Relaxed structures: R-3m NaScO2(10-14) on P42/mnm SnO2(100)

3 cells of NaScO2(10-14) on 4 of SnO2(100), with [20-2-1] along [001]; the film is strained by +0.4% and −1.0% in the plane and +0.4% along its normal. The learned potential PET-MAD placed the film on the substrate, for up to three pairs of terminations. DFT then relaxed up to 6 Å on each side of the interface, with the rest of the substrate held and the rest of the film rigid, and the same atoms of each slab alone.

The interface (24 Na, 112 O, 24 Sc and 32 Sn atoms), relaxed in r2SCAN+rVV10:
192
Lattice="6.4097 0 0 0 9.5039 0 0 0 50.4" pbc="T T F"
O 3.204 1.725 6.846
O 6.409 1.725 6.846
O 3.204 6.477 6.846
O 6.409 6.477 6.846
Sn 1.601 2.321 7.881
Sn 4.806 2.321 7.881
Sn 1.601 7.073 7.881
Sn 4.806 7.073 7.881
O 0 3.425 8.74
O 3.205 3.425 8.74
O 0 8.177 8.74
O 3.205 8.177 8.74
O 1.601 0.973 9.398
O 4.806 0.973 9.398
O 1.601 5.725 9.398
O 4.806 5.725 9.398
Sn 3.203 0.005 10.282
Sn 6.408 0.005 10.282
Sn 3.203 4.757 10.282
Sn 6.408 4.757 10.282
O 1.601 3.822 11.19
O 4.806 3.822 11.19
O 1.601 8.574 11.19
O 4.806 8.574 11.19
O 0 1.451 11.742
O 3.205 1.451 11.742
O 0 6.203 11.742
O 3.205 6.203 11.742
Sn 1.602 2.376 12.655
Sn 4.807 2.376 12.655
Sn 1.602 7.128 12.655
Sn 4.807 7.128 12.655
O 0 3.3 13.578
O 3.205 3.3 13.578
O 0 8.052 13.578
O 3.205 8.052 13.578
O 1.602 0.923 14.107
O 4.807 0.923 14.107
O 1.602 5.676 14.107
O 4.807 5.676 14.107
Sn 0 0 15.03
Sn 3.205 0 15.03
Sn 0 4.752 15.03
Sn 3.205 4.752 15.03
O 1.602 3.828 15.954
O 4.807 3.828 15.954
O 1.602 8.58 15.954
O 4.807 8.58 15.954
O 0 1.452 16.483
O 3.205 1.452 16.483
O 0 6.204 16.483
O 3.205 6.204 16.483
Sn 1.602 2.376 17.406
Sn 4.807 2.376 17.406
Sn 1.602 7.128 17.406
Sn 4.807 7.128 17.406
O 0 3.3 18.33
O 3.205 3.3 18.33
O 0 8.052 18.33
O 3.205 8.052 18.33
O 1.602 0.923 18.859
O 4.807 0.923 18.859
O 1.602 5.676 18.859
O 4.807 5.676 18.859
Sn 0 0 19.782
Sn 3.205 0 19.782
Sn 0 4.752 19.782
Sn 3.205 4.752 19.782
O 1.608 8.573 20.635
O 4.801 8.577 20.639
O 1.606 3.797 20.715
O 4.804 3.799 20.723
O 3.21 6.211 21.215
O 6.404 6.195 21.231
O 3.206 1.405 21.306
O 6.409 1.395 21.313
Sn 1.618 7.177 22.103
Sn 4.788 7.189 22.111
Sn 1.608 2.339 22.206
Sn 4.804 2.348 22.215
O 0.003 8.179 22.853
O 3.195 8.177 22.992
O 0.014 3.335 23.06
O 3.197 3.336 23.094
O 1.62 5.788 23.578
O 4.809 5.822 23.612
O 1.587 1.052 23.863
O 4.809 1.085 23.859
Sn 0.007 4.796 24.426
Sn 3.229 4.791 24.492
Sn 6.398 9.352 24.475
Sn 3.197 9.387 24.752
O 1.502 8.303 25.267
O 4.877 8.383 25.266
O 4.851 4.133 25.494
O 1.594 4.244 25.552
O 3.044 0.548 26.679
Na 4.879 2.118 27.09
O 3.018 6.609 27.358
Sc 1.591 8.081 27.39
Na 4.854 8.126 27.438
O 0.292 0.334 27.566
Sc 1.716 1.975 27.569
Sc 1.761 4.991 27.633
Na 4.868 5.031 27.573
O 3.076 3.455 27.664
O 0.257 6.58 27.662
O 0.284 3.435 27.763
O 1.597 8.234 29.524
O 1.615 1.823 29.618
Sc 0.149 0.293 29.692
O 1.582 5.056 29.71
Na 3.391 0.299 29.832
Sc 0.153 3.452 29.808
Sc 0.176 6.628 29.784
Na 3.377 6.639 29.78
Na 3.397 3.441 29.866
O 5.159 8.215 29.898
O 5.178 1.864 29.954
O 5.181 5.051 29.955
O 0.096 0.28 31.883
O 0.095 3.454 31.937
O 0.095 6.647 31.908
Na 1.878 8.22 32.04
Sc 5.094 8.221 32.05
Na 1.877 1.863 32.052
Sc 5.102 1.868 32.06
Na 1.877 5.047 32.063
Sc 5.085 5.049 32.064
O 3.676 0.287 32.188
O 3.676 3.455 32.188
O 3.676 6.623 32.188
O 4.983 1.897 34.191
O 4.983 5.064 34.191
O 4.983 8.232 34.191
Na 0.365 0.299 34.324
Sc 3.57 0.3 34.324
Na 0.365 3.467 34.324
Sc 3.57 3.468 34.324
Na 0.365 6.635 34.324
Sc 3.57 6.636 34.324
O 2.155 1.871 34.456
O 2.155 5.039 34.456
O 2.155 8.207 34.456
O 3.462 0.313 36.459
O 3.462 3.481 36.459
O 3.462 6.648 36.459
Sc 2.049 1.884 36.592
Na 5.253 1.883 36.592
Sc 2.049 5.052 36.592
Na 5.253 5.051 36.592
Sc 2.049 8.22 36.592
Na 5.253 8.219 36.592
O 0.633 0.287 36.725
O 0.633 3.455 36.725
O 0.633 6.623 36.725
O 1.94 1.897 38.728
O 1.94 5.064 38.728
O 1.94 8.232 38.728
Sc 0.527 0.3 38.861
Na 3.732 0.299 38.861
Sc 0.527 3.468 38.861
Na 3.732 3.467 38.861
Sc 0.527 6.636 38.861
Na 3.732 6.635 38.861
O 5.522 1.871 38.994
O 5.522 5.039 38.994
O 5.522 8.207 38.994
O 0.424 0.295 40.974
O 0.424 3.462 40.974
O 0.424 6.63 40.974
Na 2.198 1.881 41.099
Sc 5.451 1.878 41.137
Na 2.198 5.049 41.099
Sc 5.451 5.046 41.137
Na 2.198 8.217 41.099
Sc 5.451 8.214 41.137
O 3.999 0.294 41.236
O 3.999 3.462 41.236
O 3.999 6.63 41.236
O 5.289 1.877 43.229
O 5.289 5.045 43.229
O 5.289 8.213 43.229
Sc 3.815 0.295 43.261
Sc 3.815 3.463 43.261
Sc 3.815 6.631 43.261
Na 0.705 0.293 43.499
O 2.528 1.875 43.462
Na 0.705 3.461 43.499
O 2.528 5.043 43.462
Na 0.705 6.629 43.499
O 2.528 8.211 43.462

The strained slab of R-3m NaScO2(10-14) alone (24 Na, 48 O and 24 Sc atoms), relaxed in r2SCAN+rVV10:
96
Lattice="6.4097 0 0 0 9.5039 0 0 0 30.24" pbc="T T F"
O 3.073 0.328 7.105
Na 4.895 1.911 7.076
O 3.073 3.497 7.105
Na 4.894 5.082 7.079
O 3.073 6.664 7.105
Na 4.895 8.248 7.075
O 0.309 0.328 7.338
Sc 1.78 1.913 7.31
O 0.31 3.496 7.338
Sc 1.78 5.081 7.309
O 0.309 6.664 7.338
Sc 1.78 8.249 7.31
O 1.603 1.913 9.332
O 1.603 5.08 9.332
O 1.603 8.248 9.332
Sc 0.147 0.329 9.432
Sc 0.147 3.497 9.431
Sc 0.147 6.665 9.432
Na 3.403 0.329 9.475
Na 3.403 3.496 9.475
Na 3.403 6.664 9.474
O 5.175 1.913 9.595
O 5.175 5.081 9.595
O 5.175 8.249 9.595
O 0.082 0.329 11.575
O 0.082 3.497 11.575
O 0.082 6.664 11.575
Na 1.869 1.911 11.713
Sc 5.083 1.914 11.722
Na 1.869 5.079 11.713
Sc 5.083 5.082 11.722
Na 1.869 8.247 11.713
Sc 5.082 8.25 11.722
O 3.666 0.322 11.847
O 3.666 3.49 11.847
O 3.666 6.658 11.847
O 4.973 1.931 13.85
O 4.973 5.099 13.85
O 4.973 8.267 13.85
Na 0.354 0.334 13.982
Sc 3.56 0.335 13.983
Na 0.354 3.502 13.982
Sc 3.56 3.503 13.983
Na 0.354 6.67 13.982
Sc 3.56 6.671 13.983
O 2.144 1.906 14.115
O 2.144 5.074 14.115
O 2.144 8.242 14.115
O 3.451 0.347 16.118
O 3.451 3.515 16.118
O 3.451 6.683 16.118
Sc 2.038 1.919 16.251
Na 5.243 1.918 16.251
Sc 2.038 5.087 16.251
Na 5.243 5.086 16.251
Sc 2.038 8.255 16.251
Na 5.243 8.254 16.251
O 0.623 0.322 16.384
O 0.623 3.49 16.384
O 0.623 6.658 16.384
O 1.929 1.931 18.387
O 1.929 5.099 18.387
O 1.929 8.267 18.387
Sc 0.517 0.335 18.52
Na 3.721 0.334 18.52
Sc 0.517 3.503 18.52
Na 3.721 3.502 18.52
Sc 0.517 6.671 18.52
Na 3.721 6.67 18.52
O 5.511 1.906 18.652
O 5.511 5.074 18.652
O 5.511 8.242 18.652
O 0.414 0.329 20.633
O 0.414 3.497 20.633
O 0.414 6.665 20.633
Na 2.187 1.916 20.758
Sc 5.441 1.913 20.796
Na 2.187 5.084 20.758
Sc 5.441 5.081 20.796
Sc 5.441 8.249 20.796
Na 2.187 8.252 20.758
O 3.989 0.329 20.895
O 3.989 3.497 20.895
O 3.989 6.665 20.895
Sc 3.805 0.33 22.92
O 5.278 1.911 22.888
Sc 3.805 3.498 22.92
O 5.278 5.079 22.888
Sc 3.805 6.666 22.92
O 5.278 8.247 22.888
O 2.518 1.91 23.121
O 2.518 5.078 23.121
O 2.518 8.246 23.121
Na 0.694 0.328 23.158
Na 0.694 3.496 23.158
Na 0.694 6.664 23.158
